Relaxed structures from a DFT study of perovskite SrTiO3 with 2 Sc for Ti and 1 O vacancy in 4 formula units; lowest arrangement found, stress-free

They can include metastable forms, forms that only their symmetry keeps from distorting, and reference structures, such as a clean host or a free molecule. Many lattices were held, and may come from another functional. Learned potentials proposed many of the starting structures, and made any amorphous part.

A crystal, started in the perovskite structure (Sc2Sr4Ti2O11), loosely relaxed in PBEsol with the lattice free:
{"group": "Cm", "cell": {"a": 8.094, "b": 7.862, "c": 7.921, "beta": 90.52}, "sites": [["O", "2a", 0.0263, 0.5, 0.4995], ["O", "2a", 0.0378, 0, 0.514], ["O", "2a", 0.0616, 0, 0.9792], ["O", "2a", 0.2257, 0.5, 0.7871], ["O", "2a", 0.2565, 0.5, 0.2361], ["O", "2a", 0.2719, 0, 0.2653], ["O", "2a", 0.4736, 0, 0.9964], ["O", "4b", 0.0109, 0.2569, 0.2442], ["O", "4b", 0.421, 0.2239, 0.7421], ["Sc", "2a", 0.0148, 0, 0.2463], ["Sc", "2a", 0.4648, 0.5, 0.7512], ["Sr", "4b", 0.2553, 0.2491, 0.4735], ["Sr", "4b", 0.2625, 0.2447, 0.0218], ["Ti", "2a", 0.0042, 0.5, 0.7631], ["Ti", "2a", 0.0084, 0.5, 0.2599]]}

A crystal, started in the perovskite structure (Sc2Sr4Ti2O11), loosely relaxed in PBEsol with the lattice free:
{"group": "Pm", "cell": {"a": 5.611, "b": 7.926, "c": 5.631, "beta": 90.9}, "sites": [["O", "1a", 0.2469, 0, 0.7811], ["O", "1a", 0.2811, 0, 0.2618], ["O", "1a", 0.7338, 0, 0.743], ["O", "1a", 0.7736, 0, 0.2275], ["O", "1b", 0.1669, 0.5, 0.1853], ["O", "1b", 0.2891, 0.5, 0.692], ["O", "1b", 0.6957, 0.5, 0.3288], ["O", "2c", 0.5349, 0.2512, 0.9856], ["O", "2c", 0.9771, 0.2672, 0.5404], ["Sc", "1a", 0.0062, 0, 0.5059], ["Sc", "1b", 0.4724, 0.5, 0.0175], ["Sr", "2c", 0.0066, 0.2215, 0.9956], ["Sr", "2c", 0.512, 0.2368, 0.5104], ["Ti", "1a", 0.5154, 0, 0], ["Ti", "1b", 0.0143, 0.5, 0.4672]]}

A crystal, started in the perovskite structure (Sc2Sr4Ti2O11), loosely relaxed in PBEsol with the lattice free:
{"group": "Cm", "cell": {"a": 8.037, "b": 7.893, "c": 7.934, "beta": 90.85}, "sites": [["O", "2a", 0.0105, 0, 0.5046], ["O", "2a", 0.0339, 0.5, 0.5119], ["O", "2a", 0.0559, 0, 0.9913], ["O", "2a", 0.2308, 0.5, 0.8044], ["O", "2a", 0.257, 0, 0.2761], ["O", "2a", 0.2733, 0.5, 0.2318], ["O", "2a", 0.4598, 0, 0.9916], ["O", "4b", 0.0119, 0.2413, 0.246], ["O", "4b", 0.4314, 0.2291, 0.7444], ["Sc", "2a", 0.0144, 0.5, 0.2481], ["Sc", "2a", 0.4678, 0.5, 0.7539], ["Sr", "4b", 0.2658, 0.2463, 0.0188], ["Sr", "4b", 0.2688, 0.2556, 0.4703], ["Ti", "2a", 0.0108, 0.5, 0.7553], ["Ti", "2a", 0.0219, 0, 0.2478]]}

A crystal, started in the perovskite structure (Sc2Sr4Ti2O11), relaxed in PBEsol with the lattice free:
{"group": "Cm", "cell": {"a": 8.049, "b": 7.859, "c": 7.992, "beta": 91.34}, "sites": [["O", "2a", 0.0234, 0, 0.5149], ["O", "2a", 0.0348, 0.5, 0.5114], ["O", "2a", 0.0619, 0, 0.982], ["O", "2a", 0.2259, 0.5, 0.8045], ["O", "2a", 0.2566, 0.5, 0.2337], ["O", "2a", 0.2734, 0, 0.2733], ["O", "2a", 0.4726, 0, 0.0049], ["O", "4b", 0.0119, 0.257, 0.2511], ["O", "4b", 0.419, 0.2221, 0.7475], ["Sc", "2a", 0.0174, 0, 0.2479], ["Sc", "2a", 0.4632, 0.5, 0.7534], ["Sr", "4b", 0.2596, 0.2462, 0.0174], ["Sr", "4b", 0.2665, 0.2513, 0.4665], ["Ti", "2a", 0.0087, 0.5, 0.7415], ["Ti", "2a", 0.0092, 0.5, 0.2336]]}

A crystal, started in the perovskite structure (Sc2Sr4Ti2O11), relaxed in r2SCAN+rVV10 with the lattice free:
{"group": "Cm", "cell": {"a": 8.062, "b": 7.874, "c": 8.001, "beta": 91.15}, "sites": [["O", "2a", 0.0283, 0.5, 0.5102], ["O", "2a", 0.0307, 0, 0.5159], ["O", "2a", 0.0597, 0, 0.9826], ["O", "2a", 0.2265, 0.5, 0.7965], ["O", "2a", 0.2564, 0.5, 0.2368], ["O", "2a", 0.273, 0, 0.2693], ["O", "2a", 0.4768, 0, 0.0044], ["O", "4b", 0.0115, 0.2571, 0.2511], ["O", "4b", 0.4214, 0.2228, 0.7484], ["Sc", "2a", 0.0167, 0, 0.2482], ["Sc", "2a", 0.4654, 0.5, 0.7529], ["Sr", "4b", 0.2586, 0.2475, 0.0179], ["Sr", "4b", 0.264, 0.2501, 0.4688], ["Ti", "2a", 0.0081, 0.5, 0.235], ["Ti", "2a", 0.0084, 0.5, 0.7419]]}

A crystal, started in the perovskite structure (Sc2Sr4Ti2O11), relaxed in LDA with the lattice free:
{"group": "Cm", "cell": {"a": 7.976, "b": 7.794, "c": 7.872, "beta": 91.24}, "sites": [["O", "2a", 0.0309, 0, 0.5147], ["O", "2a", 0.0309, 0.5, 0.5089], ["O", "2a", 0.0636, 0, 0.9825], ["O", "2a", 0.2264, 0.5, 0.8018], ["O", "2a", 0.2561, 0.5, 0.2352], ["O", "2a", 0.2727, 0, 0.2712], ["O", "2a", 0.4724, 0, 0.0024], ["O", "4b", 0.0106, 0.2568, 0.2504], ["O", "4b", 0.4208, 0.2245, 0.7473], ["Sc", "2a", 0.0167, 0, 0.2475], ["Sc", "2a", 0.465, 0.5, 0.753], ["Sr", "4b", 0.2597, 0.2464, 0.0179], ["Sr", "4b", 0.2639, 0.2502, 0.4681], ["Ti", "2a", 0.0077, 0.5, 0.7446], ["Ti", "2a", 0.0086, 0.5, 0.2371]]}
